Relaxed structures: amorphous Al57Y33Hf10 oxide

A learned potential made each cell by melting and quenching, and DFT then relaxed it at 0 K.

A cell of the glass, with its volume free (Al23Hf4O62Y13), relaxed in r2SCAN+rVV10:
102
Lattice="10.7621 0 0 0 10.7621 0 0 0 10.7621" pbc="T T T"
Y 6.827 1.556 0.134
Al 3.92 2.813 0.317
O 9.655 6.126 0.272
Hf 9.384 10.453 0.415
O 10.309 3.563 0.62
O 1.077 8.047 0.554
Al 5.941 9.499 0.67
O 4.308 4.472 0.809
Y 2.147 0.413 0.85
O 6.277 7.808 0.917
Al 2.785 5.415 1.027
O 7.413 5.157 1.081
O 3.435 7.09 1.119
O 7.424 10.261 1.285
O 9.07 1.405 1.701
O 3.795 1.751 1.729
Y 8.342 7.215 1.712
O 4.612 9.944 1.725
Al 10.366 2.613 2.069
Al 0.637 8.548 2.145
O 9.829 9.368 2.077
O 6.259 1.784 2.207
O 1.049 1.684 2.254
O 2.031 4.506 2.279
Al 4.903 0.661 2.741
O 1.939 9.589 2.712
Y 6.326 3.976 2.866
Y 4.273 8.045 2.945
O 10.751 7.169 2.981
Hf 7.882 0.549 3.219
O 10.118 3.683 3.515
O 5.38 6.219 3.521
Y 2.59 2.552 3.613
Y 0.841 5.395 3.832
O 7.945 7.456 3.81
O 6.142 10.524 3.81
O 4.516 3.714 3.894
O 3.735 0.679 4.102
O 7.824 2.268 4.185
O 2.86 6.623 4.24
Al 2.212 10.262 4.395
O 7.529 4.901 4.459
Al 4.086 5.258 4.643
Al 8.753 3.643 4.667
Y 9.793 8.209 4.733
O 8.921 10.364 4.671
Al 6.706 6.575 4.77
O 3.58 9.083 4.902
O 1.421 0.988 5.025
O 2.423 4.263 5.222
O 1.122 8.934 5.275
Al 2.474 7.82 5.517
O 10.605 6.299 5.584
O 6.058 8.038 5.77
Y 5.202 10.415 5.787
O 5.338 5.615 5.989
O 9.257 3.614 6.337
Al 8.767 10.505 6.38
Al 1.001 1.114 6.691
O 7.957 6.102 6.81
Al 2.292 3.918 6.918
O 3.085 6.999 6.941
O 9.208 8.879 6.943
O 7.189 0.139 7.056
Al 6.541 4.942 7.116
O 10.057 0.676 7.161
Hf 10.022 5.297 7.204
O 1.219 2.647 7.446
O 6.502 3.226 7.462
Hf 5.093 7.422 7.467
O 4.408 1.104 7.595
O 4.549 9.335 7.638
O 1.926 10.676 7.63
O 1.282 5.159 7.735
Al 8.322 7.583 7.803
O 3.732 3.964 7.857
Y 8.513 2.401 8.123
Al 4.896 2.697 8.151
Al 3.526 10.528 8.439
O 6.041 5.854 8.536
Al 2.398 6.328 8.526
O 9.731 6.82 8.509
O 6.937 8.367 8.5
Y 0.231 9.651 8.498
Al 6.908 10.129 8.663
O 9.706 4.157 8.901
O 1.334 7.713 8.995
O 3.876 7.114 9.349
O 8.226 0.382 9.469
Y 0.969 3.541 9.651
O 5.161 2.518 9.895
O 5.75 10.42 9.947
O 2.963 9.78 9.99
O 7.86 3.171 10.09
Al 10.603 7.261 10.096
O 9.56 8.759 10.096
O 2.005 5.421 10.191
O 0.289 0.292 10.293
O 2.481 2.216 10.324
Al 2.671 8.061 10.41
Y 5.576 6.02 10.625
Al 8.92 4.48 10.717

A cell of the glass, with its volume free (Al23Hf4O62Y13), relaxed in r2SCAN+rVV10:
102
Lattice="10.8354 0 0 0 10.8354 0 0 0 10.8354" pbc="T T T"
O 2.725 2.718 0.012
Al 7.903 4.434 0.056
O 2.943 5.304 0.111
O 4.205 0.228 0.172
O 8.576 2.864 0.676
Al 9.534 1.474 0.84
Y 5.692 7.658 0.901
Hf 8.028 9.923 0.969
O 8.481 7.909 1.145
O 5.257 2.472 1.194
O 0.436 1.485 1.265
Al 3.566 2.856 1.531
O 7.277 4.747 1.701
O 1.291 6.638 1.677
Al 2.807 5.697 1.879
O 4.435 6.31 2.047
O 6.343 9.634 2.002
O 8.698 0.703 2.273
Y 10.129 7.211 2.386
Y 4.341 10.635 2.367
O 2.839 1.53 2.499
Al 1.334 0.606 2.562
Y 7.105 2.672 2.604
O 2.97 4.095 2.616
O 1.94 9.847 2.88
Al 7.299 5.653 3.177
O 6.48 7.212 3.18
O 9.367 9.145 3.312
O 4.207 8.724 3.485
O 5.825 0.988 3.583
Al 4.656 7.005 3.648
O 8.963 5.839 3.71
Al 9.517 1.018 3.866
O 8.961 2.661 3.897
O 2.75 6.685 3.89
Al 2.445 8.515 3.942
O 0.475 1.072 4.031
Y 7.142 9.171 4.069
O 6.502 4.398 4.203
Y 2.221 3.019 4.416
O 0.482 7.739 4.355
O 0.639 4.595 4.559
Al 1.295 6.178 4.751
Al 9.959 8.907 5.017
Al 5.204 0.741 5.204
O 3.422 1.072 5.183
O 9.067 10.797 5.244
Y 9.341 4.231 5.271
O 5.094 6.558 5.294
Al 5.373 4.818 5.508
O 8.477 8.121 5.586
O 5.797 9.949 5.585
O 2.655 8.885 5.738
O 3.618 4.312 5.773
Y 1.574 0.177 6.1
O 5.589 1.986 6.334
O 1.5 2.435 6.505
O 8.448 2.509 6.532
O 1.58 6.363 6.499
O 0.138 9.161 6.533
Al 8.847 0.819 6.791
Y 4.897 8.315 6.786
Al 1.548 8.101 6.903
O 6.141 4.426 7.027
Al 2.934 5.366 7.15
Al 8.229 7.754 7.235
Y 3.681 2.215 7.388
O 10.224 4.078 7.456
O 10.456 0.886 7.565
Al 0.24 2.575 7.73
O 6.628 7.263 7.711
Hf 6.851 2.622 7.815
O 2.792 0.284 7.875
O 7.541 0.597 7.932
O 3.883 6.645 7.862
O 9.318 6.622 8.006
O 3.2 4.132 8.39
O 8.54 9.074 8.409
O 5.221 9.75 8.528
O 1.872 8.606 8.551
Al 10.203 5.279 8.726
Y 5.61 5.559 8.799
O 5.196 2.018 8.981
Y 10.693 9.834 9.048
Al 6.934 10.144 9.021
O 1.039 5.449 9.201
O 0.814 2.715 9.389
O 7.103 3.842 9.412
Hf 3.426 9.948 9.51
Al 2.154 4.155 9.827
Hf 8.546 7.382 9.966
O 1.582 10.728 10.231
O 9.297 5.388 10.281
O 10.49 8.018 10.278
O 7.066 8.858 10.296
O 6.825 6.244 10.45
Y 1.774 7.176 10.376
O 6.908 0.445 10.564
Al 5.454 1.428 10.593
Al 1.427 1.57 10.593
O 9.519 0.018 10.672
O 3.729 8.315 10.709

A cell of the glass, with its volume free (Al21Hf4O59Y13), relaxed in r2SCAN+rVV10:
97
Lattice="10.6713 0 0 0 10.6713 0 0 0 10.6713" pbc="T T T"
O 6.505 8.302 0.031
O 3.641 7.859 0.261
O 3.489 0.399 0.414
O 5.303 5.681 0.405
O 8.517 6.265 0.435
O 3.791 3.436 0.502
Al 8.914 0.976 0.562
O 10.495 7.96 0.615
O 8.349 2.674 0.742
Y 6.15 3.533 0.677
Al 1.723 8.207 0.755
Al 5.263 7.36 0.879
Hf 8.456 8.332 0.938
Al 1.488 0.633 0.999
O 8.005 10.365 1.284
O 10.433 1.121 1.439
O 0.465 3.835 1.672
O 1.947 6.646 1.704
O 1.517 9.622 1.733
O 5.71 1.431 1.754
Y 10.447 5.94 1.813
Al 4.036 1.002 2.177
Al 6.947 0.465 2.506
O 2.203 1.26 2.505
O 5.649 7.553 2.625
Y 9.454 2.826 2.683
O 8.775 7.691 2.83
O 6.289 4.278 2.851
O 4.187 10.123 3.04
Y 1.978 3.301 3.326
O 7.883 1.605 3.413
O 3.565 4.887 3.353
O 9.104 4.912 3.386
Al 2.511 6.305 3.402
Y 7.243 6.107 3.532
O 6.897 9.803 3.641
O 4.059 2.228 3.676
Al 5.336 8.988 3.676
Al 4.901 3.76 3.761
Y 2.121 9.8 3.751
O 0.979 5.56 3.946
O 2.964 7.729 4.265
O 10.648 2.904 4.601
Y 8.95 9.14 4.668
O 0.438 9.135 5.037
Hf 10.11 5.01 5.241
Y 7.469 2.043 5.428
O 5.533 3.39 5.417
O 5.023 8.999 5.404
O 9.037 6.7 5.528
O 6.349 6.222 5.641
O 2.242 3.184 5.699
O 8.916 0.411 5.779
O 1.777 0.607 5.818
Al 0.788 2.132 5.991
O 8.528 3.99 6.115
Y 3.841 1.698 6.192
O 3.902 5.308 6.213
O 7.548 8.721 6.285
O 5.884 0.756 6.381
Al 5.563 4.827 6.438
Y 3.812 7.491 6.38
Al 7.648 7.005 6.573
Al 1.117 9.713 6.559
Al 6.08 9.639 6.679
O 0.783 4.993 6.901
Al 2.578 4.472 7.01
O 2.548 8.996 7.218
O 10.553 2.002 7.455
Hf 9.194 0.531 7.79
O 7.656 2.058 7.766
Al 7.932 3.799 7.794
O 10.538 9.65 7.792
O 6.358 4.494 7.902
O 5.346 8.529 8.012
O 3.212 3.166 8.052
O 4.248 0.653 8.263
Al 6.128 1.168 8.303
O 2.664 6.02 8.324
O 7.602 6.96 8.329
O 7.065 10.303 8.336
Al 0.91 5.826 8.479
O 10.278 6.944 8.683
O 9.028 4.448 8.969
Al 7.012 8.587 8.997
Y 3.57 9.412 9.24
Al 10.506 8.601 9.316
Al 8.792 6.14 9.367
O 8.767 8.894 9.642
O 9.493 1.024 9.657
Hf 3.573 2.046 9.749
O 5.693 2.171 9.669
O 1.525 8.88 9.777
O 0.948 4.997 10.019
Y 10.559 3.049 10.127
O 1.574 1.685 10.179
Y 3.169 5.46 10.544

A cell of the glass, with its volume free (Al23Hf4O62Y13), relaxed in r2SCAN+rVV10:
102
Lattice="10.6902 0 0 0 10.6902 0 0 0 10.6902" pbc="T T T"
O 5.663 1.923 0.072
O 8.911 7.931 0.17
Al 8.858 3.978 0.411
Al 0.826 5.652 0.563
O 7.265 4.826 0.716
Al 4.841 8.479 0.726
Al 3.51 0.452 0.847
O 6.229 7.421 0.765
O 0.266 1.855 1.048
Hf 1.902 8.404 1.019
O 5.007 10.181 1.225
Al 1.648 2.984 1.254
O 10.117 4.883 1.299
Al 9.089 9.488 1.339
O 3.112 2.041 1.465
O 4.084 4.703 1.543
Y 6.719 0.975 1.69
O 8.392 2.773 1.767
O 1.475 6.603 1.924
O 10.679 8.911 1.956
O 2.563 10.105 2.005
O 3.867 7.789 2.086
O 7.543 9.247 2.152
Al 9.731 1.894 2.419
Al 6.876 7.593 2.525
Al 4.04 6.075 2.568
O 9.173 0.258 2.68
O 1.608 3.794 2.78
O 8.265 6.603 2.874
O 5.912 2.861 3.052
Y 7.466 4.528 3.096
O 5.751 6.119 3.207
Y 10.314 7.038 3.242
Y 3.655 3.194 3.391
Y 0.914 10.663 3.48
O 5.946 0.462 3.699
Y 4.242 9.678 3.711
O 0.076 2.044 3.771
Al 0.461 3.833 4.134
O 3.393 5.455 4.118
O 6.225 8.352 4.069
O 2.86 0.908 4.229
O 9.335 4.079 4.316
O 1.287 8.444 4.303
Y 7.765 9.937 4.421
O 0.761 5.73 4.593
Al 6.21 2.04 4.688
Al 2.33 6.849 4.741
Al 5.353 6.946 4.777
O 3.843 7.803 4.81
O 9.311 8.431 5.254
O 6.898 3.673 5.367
O 7.536 1.173 5.532
O 4.594 2.443 5.539
O 0.45 0.106 5.69
O 1.144 3.399 5.74
Al 3.509 1.047 5.858
Al 8.588 3.617 5.858
O 4.413 10.269 5.949
O 5.829 6.102 6.231
Hf 0.519 8.816 6.224
O 1.866 7.207 6.432
O 7.035 9.283 6.548
Hf 0.587 1.796 6.798
Y 0.582 5.456 6.825
O 9.122 4.816 7.021
Al 8.557 8.346 6.991
O 9.282 2.39 7.085
Y 5.244 4.008 7.081
Al 5.403 9.591 7.187
O 2.502 1.219 7.291
O 10.176 7.473 7.464
Y 7.728 0.788 7.655
O 9.327 9.84 7.67
Al 6.048 6.853 7.785
O 4.836 8.087 7.859
O 1.635 9.317 7.914
O 2.702 5.308 8.015
O 6.296 2.565 8.19
O 0.627 3.649 8.285
O 7.632 7.425 8.293
O 5.716 0.099 8.407
Al 9.491 3.779 8.455
Y 2.812 7.448 8.456
O 0.488 1.074 8.815
Al 1.992 0.08 8.902
O 3.895 3.137 8.956
Al 2.279 3.915 8.962
O 5.882 5.6 9.012
Al 4.964 1.551 9.145
Y 10.311 8.783 9.361
O 9.052 5.11 9.615
O 3.441 0.614 9.774
O 9.13 2.648 9.835
O 1.067 7.041 10.111
Al 10.175 1.257 10.241
Hf 7.696 6.524 10.171
O 3.503 8.339 10.342
O 1.248 9.87 10.377
Y 5.297 4.078 10.635
O 1.746 4.202 10.647
O 9.124 10.599 10.619

A cell of the glass, with its volume free (Al23Hf4O62Y13), relaxed in r2SCAN+rVV10:
102
Lattice="10.7896 0 0 0 10.7896 0 0 0 10.7896" pbc="T T T"
Y 4.391 5.085 0.034
O 7.82 3.873 0.084
O 4.209 7.257 0.23
O 1.334 6.686 0.263
O 2.658 9.399 0.439
O 2.248 1.295 0.519
Y 6.477 7.86 0.457
Al 2.625 7.722 0.816
O 6.981 1.225 0.869
Al 6.472 2.9 1.04
O 10.358 0.154 1.133
O 10.148 2.938 1.121
Hf 3.808 0.027 1.213
O 5.588 9.732 1.222
O 9.788 5.689 1.349
Al 9.219 9.598 1.304
O 2.698 4.688 1.487
O 10.13 8.073 1.465
Al 8.95 4.097 1.655
O 5.19 3.776 1.94
O 6.997 6.313 2.129
Y 0.83 1.949 2.28
O 7.919 8.857 2.276
O 7.604 3.189 2.434
Y 1.077 5.871 2.36
O 2.209 7.815 2.538
Hf 8.769 6.969 2.684
Al 3.648 3.996 2.767
O 4.726 0.638 2.991
O 2.192 10.774 3.01
O 2.831 2.574 3.3
Y 6.594 10.308 3.26
O 8.995 4.962 3.508
Y 6.568 4.646 3.623
Al 1.805 9.138 3.616
O 0.724 4.224 3.788
Al 3.312 1.043 3.926
O 4.207 5.264 3.852
O 10.247 1.958 4.073
O 8.429 0.198 4.231
O 0.158 9.455 4.338
Al 9.841 3.664 4.528
O 0.687 6.689 4.712
O 8.833 7.634 4.652
O 6.006 8.56 4.678
Al 10.204 0.346 4.937
O 2.951 8.951 4.933
O 8.095 3.336 5.336
Al 1.059 5.067 5.338
Al 10.447 8 5.277
Al 8.022 1.547 5.351
O 6.87 5.916 5.523
Al 4.463 8.301 5.507
O 3.615 1.084 5.617
Al 4.248 5.199 5.587
Al 7.309 7.64 5.566
O 6.357 1.123 5.708
O 5.331 3.773 5.712
O 0.858 0.614 6.011
Al 4.934 2.112 6.117
O 2.627 4.709 6.097
O 10.594 4.085 6.163
O 4.434 6.765 6.366
O 9.244 0.971 6.471
Al 7.422 4.542 6.53
Y 2.476 10.176 6.808
O 10.577 8.38 6.968
O 7.542 8.645 6.987
O 4.553 9.303 6.989
Y 6.283 10.409 7.441
O 8.66 5.453 7.454
Hf 0.109 1.608 7.672
O 0.888 5.857 7.687
O 4.803 1.898 7.847
Al 2.256 4.736 7.846
Al 10.228 4.647 7.943
O 6.856 3.9 8.081
Al 0.839 7.579 8.143
O 1.605 3.171 8.249
O 2.389 8.35 8.238
O 1.852 0.578 8.552
O 9.709 2.987 8.565
Y 4.451 7.535 8.561
Y 8.851 8.972 8.749
Al 6.123 2.53 8.839
O 3.541 5.27 8.842
O 10.082 0.278 8.992
O 7.077 1.048 9.052
Hf 7.929 5.32 9.412
O 6.118 9.208 9.357
Y 3.183 2.065 9.464
O 10.002 5.43 9.574
O 10.763 8.248 9.561
O 6.102 6.187 9.683
O 8.423 7.232 10.209
O 4.634 0.56 10.286
O 5.313 3.111 10.286
Y 0.968 10.279 10.26
Y 8.985 1.631 10.454
Al 6.382 10.719 10.518
Al 10.307 6.829 10.719
O 8.193 9.964 10.682

A cell of the glass, with its volume free (Al23Hf4O62Y13), relaxed in r2SCAN+rVV10:
102
Lattice="10.7842 0 0 0 10.7842 0 0 0 10.7842" pbc="T T T"
O 5.647 0.064 0.046
O 9.496 3.675 0.206
Al 5.654 9.111 0.239
Al 1.627 4.346 0.313
O 6.391 5.574 0.331
Al 2.458 9.281 0.431
O 3.31 4.887 0.454
O 9.293 6.472 0.492
Y 7.328 3.603 0.727
O 4.038 8.617 0.685
O 6.65 8.008 1.249
Al 9.844 5.061 1.412
Y 10.455 8.136 1.359
O 8.825 9.557 1.448
O 0.425 1.099 1.533
Y 4.941 1.371 1.698
O 0.74 4.544 1.819
Al 3.909 4.455 2.044
O 1.616 9.028 1.988
O 3.254 0.128 2.118
Y 9.087 0.868 2.114
O 7.186 2.038 2.216
O 3.444 2.849 2.419
O 5.634 4.398 2.448
Hf 6.563 6.237 2.397
O 8.339 4.884 2.516
Al 7.461 9.132 2.514
O 5.831 10.064 2.587
O 10.624 6.615 2.871
O 2.968 5.516 3.029
Y 3.897 8.985 3.024
Hf 1.451 0.175 3.089
Al 1.227 5.58 3.399
O 4.975 7.036 3.536
O 7.725 7.623 3.517
O 10.456 10.433 3.708
O 5.204 1.711 3.92
O 9.438 2.212 3.889
O 7.834 10.327 3.867
O 1.726 1.972 4.117
Y 7.211 3.262 4.074
Al 3.524 2.467 4.188
Al 6.214 0.252 4.265
Al 0.199 2.822 4.514
O 0.282 4.557 4.51
Al 3.737 5.955 4.639
Y 9.209 6.078 4.553
O 2.491 9.945 4.594
O 6.781 5.417 4.794
O 2.034 6.585 4.898
O 3.899 4.113 5.05
O 5.131 9.867 5.078
Y 6.318 7.883 5.312
Y 9.31 0.232 5.412
O 7.218 1.318 5.519
O 10.306 7.61 5.777
O 8.683 4.149 5.87
O 3.709 1.708 5.999
O 4.483 6.782 6.093
O 0.021 2.227 6.212
Al 1.164 7.281 6.238
Hf 3.388 10.397 6.27
O 8.021 6.931 6.4
Al 4.301 3.293 6.564
O 7.511 9.273 6.816
O 6.035 3.359 6.948
Hf 7.177 5.215 6.942
Al 9.641 3.27 6.994
O 2.283 8.472 7.047
Al 6.985 1.872 7.132
Al 9.134 8.259 7.058
O 10.01 9.855 7.111
Al 3.862 7.62 7.507
O 4.675 9.204 7.544
O 2.078 0.389 7.562
O 0.91 6.315 7.733
O 8.51 2.274 7.905
Y 1.65 2.474 8.009
O 3.445 3.737 7.989
Al 6.315 9.678 8.017
O 6.276 0.688 8.217
O 6.036 6.043 8.338
O 10.574 3.768 8.396
O 8.526 5.167 8.49
Y 0.728 9.883 8.595
Al 10.264 5.66 8.731
O 9.563 7.537 8.667
O 3.454 6.698 8.926
Al 1.762 6.778 9.264
O 10.734 1.216 9.437
Y 4.683 4.821 9.546
O 6.515 8.787 9.494
Al 9.448 2.477 9.569
Y 7.645 6.916 9.832
Al 6.449 1.253 9.899
O 0.808 5.546 10.076
O 1.347 8.246 10.174
O 1.837 2.817 10.291
O 2.093 10.713 10.317
O 8.086 1.631 10.409
O 5.609 2.758 10.352
Al 1.154 1.302 10.776
